Relaxed structures from a DFT study of S at the coincidence interface of Mo(110) with O-terminated α-quartz SiO2(0001)

They can include metastable forms and reference structures, such as a clean host or a free molecule. Learned potentials proposed many of the starting structures, and made any amorphous part.

A slab (Mo100O72SSi30, net moment 3.5 μB), relaxed in r2SCAN with the first 35 atoms held:
203
Lattice="-5.4572 7.7176 0 -11.8239 -5.1451 0 0 0 35.64" pbc="T T F"
Si -12.531 -2.792 15.338
Si -7.523 -2.19 15.453
Si -14.877 1.474 15.468
Si -10.098 1.715 15.466
Si -5.642 1.717 15.479
Si -8.305 5.784 15.452
O -11.284 -2.181 16.149
O -13.486 1.748 16.289
O -7.02 1.66 16.337
O -9.639 5.588 16.342
O -8.462 -3.113 16.423
O -1.855 1.932 16.425
O -6.837 -1.115 16.478
O -10.925 0.724 16.47
O -9.459 2.805 16.505
O -16.039 1.476 16.639
O -4.506 1.902 16.625
O -7.241 6.363 16.605
Mo -7.851 2.904 17.947
Mo -13.236 3.101 17.922
Mo -7.103 0.399 17.982
Mo -1.542 0.508 18.017
Mo -12.432 0.595 17.952
Mo -11.426 -2.147 18.101
Mo -5.852 -2.061 18.081
Mo -5.995 5.548 18.121
Mo -8.857 -2.112 18.238
Mo -9.684 0.322 18.194
Mo -16.141 3.01 18.227
Mo -5.123 3.145 18.238
Mo -2.332 3.076 18.17
Mo -10.656 3.222 18.189
Mo -8.697 5.745 18.187
Mo -15.092 0.411 18.263
Mo -4.177 0.569 18.258
O -3.898 0.281 6.487
O -6.856 4.253 6.538
O -13.832 -0.564 6.605
O -9.391 -0.785 6.691
O -11.235 -4.004 6.813
O -12.034 2.915 6.929
O -3.341 3.756 7.011
O -8.005 1.274 7.314
O -9.922 -3.289 7.411
O -9.965 5.655 7.542
O -5.919 -2.207 7.769
Si -3.982 -0.503 7.88
Si -8.972 0.088 7.99
O -8.261 2.531 7.99
Si -6.902 3.513 7.961
Si -13.984 -1.165 8.094
Si -11.834 3.93 8.134
Si -10.667 -4.453 8.259
O -5.565 2.688 8.344
O -15.46 1.844 8.545
O -2.568 -0.826 8.634
O -13.085 -2.364 8.651
O -10.209 0.739 8.811
O -4.876 0.247 9.015
O -13.192 4.336 8.972
O -8.113 -0.746 9.076
O -10.803 3.299 9.224
O -7.2 4.452 9.256
O -14.228 -0.261 9.402
O -11.469 -4.099 9.622
Si -5.304 1.689 9.577
Si -7.91 5.781 9.803
Si -7.826 -2.077 9.923
Si -15.122 0.99 9.873
Si -10.452 1.888 9.909
Si -12.436 -2.869 10.034
O -9.351 5.402 10.41
O -6.633 1.547 10.463
O -4.181 2.33 10.556
O -4.628 5.589 10.603
O -6.481 -1.94 10.795
O -11.572 -1.731 10.803
O -11.694 1.449 10.85
O -14.29 1.871 10.941
O -9.181 2.037 10.896
O -9.021 -2.293 10.978
O -7.068 6.392 11.045
O -1.714 1.793 11.108
Si -5.053 -2.1 11.479
Si -7.756 1.774 11.565
Si -3.101 2.327 11.737
Si -5.653 6.098 11.736
Si -10.325 -1.903 11.812
Si -12.938 1.744 11.806
O -4.792 -0.744 12.314
O -16.897 2.276 12.419
O -2.978 3.817 12.37
O -7.736 0.44 12.491
O -7.452 3.031 12.54
O -10.474 4.386 12.545
O -12.764 3.136 12.631
O -10.135 -0.536 12.669
O -10.545 -3.065 12.899
O -13.064 0.55 12.896
O -5.827 5.037 12.942
O -3.479 1.387 12.993
Si -13.955 -0.615 13.541
Si -8.804 -0.185 13.513
Si -4.159 0.045 13.538
Si -11.521 3.65 13.519
Si -10.946 -4.453 13.559
Si -6.677 3.883 13.647
O -8.31 -1.535 14.23
O -13.037 -1.718 14.264
O -3.034 -0.808 14.324
O -10.916 2.357 14.26
O -15.162 2.644 14.404
O -5.639 2.991 14.503
O -12.146 -4.182 14.612
O -5.336 0.403 14.607
O -14.887 0.048 14.708
O -8.98 0.845 14.732
O -7.734 4.464 14.745
O -11.862 4.628 14.751
Mo -11.513 1.795 20.226
Mo -8.724 1.766 20.246
Mo -12.398 -3.367 20.342
Mo -9.653 -3.393 20.309
Mo -13.249 -0.811 20.314
Mo -10.594 -0.781 20.329
Mo -7.818 -0.831 20.334
Mo -5.131 -0.787 20.293
Mo -14.176 1.76 20.285
Mo -6.05 1.796 20.289
Mo -3.268 1.77 20.311
Mo -9.641 4.336 20.304
Mo -12.405 4.38 20.34
Mo -6.947 4.357 20.297
Mo -4.182 4.354 20.349
Mo -5.145 6.933 20.296
Mo -2.357 -0.796 20.369
Mo -6.011 -2.096 22.536
Mo -15.111 0.492 22.541
Mo -12.371 0.488 22.55
Mo -9.668 0.499 22.52
Mo -6.935 0.484 22.536
Mo -13.284 3.059 22.533
Mo -10.553 3.054 22.525
Mo -7.844 3.054 22.541
Mo -8.753 5.636 22.546
Mo -11.471 -2.107 22.559
Mo -8.763 -2.069 22.55
Mo -4.208 0.488 22.555
Mo -1.478 0.484 22.552
Mo -16.016 3.053 22.556
Mo -5.117 3.053 22.551
Mo -2.374 3.068 22.561
Mo -6.015 5.622 22.559
Mo -12.374 -3.363 24.792
Mo -9.643 -3.383 24.777
Mo -13.296 -0.799 24.764
Mo -10.557 -0.794 24.796
Mo -7.833 -0.801 24.755
Mo -5.111 -0.797 24.773
Mo -2.375 -0.794 24.791
Mo -14.203 1.771 24.776
Mo -11.479 1.771 24.759
Mo -8.748 1.775 24.766
Mo -6.021 1.776 24.759
Mo -3.29 1.773 24.776
Mo -12.383 4.339 24.759
Mo -9.664 4.347 24.76
Mo -6.941 4.344 24.777
Mo -4.199 4.345 24.785
Mo -5.107 6.92 24.773
Mo -11.51 -2.13 27.004
Mo -8.75 -2.097 27.017
Mo -6.03 -2.081 27
Mo -15.099 0.485 26.989
Mo -12.375 0.484 27.008
Mo -9.671 0.458 26.975
Mo -6.952 0.504 27.015
Mo -4.214 0.498 27.002
Mo -1.48 0.484 27.042
Mo -13.274 3.048 27.006
Mo -2.369 3.048 27.03
Mo -16.031 3.059 27.043
Mo -10.546 3.058 27.022
Mo -7.838 3.061 27.009
Mo -5.117 3.061 26.99
Mo -8.751 5.643 27.022
Mo -6.015 5.625 27.021
Mo -9.587 -3.362 29.086
Mo -10.569 -0.811 29.067
Mo -5.138 -0.833 29.128
Mo -2.402 -0.793 29.084
Mo -13.306 -0.729 29.088
Mo -7.819 -0.732 29.14
Mo -14.127 1.751 29.136
Mo -11.414 1.823 29.148
Mo -5.96 1.766 29.126
Mo -3.418 1.789 29.121
Mo -12.392 4.361 29.129
Mo -9.674 4.388 29.119
Mo -6.912 4.353 29.077
Mo -4.204 4.373 29.134
Mo -5.065 6.829 29.112
S -9.387 0.846 30.335
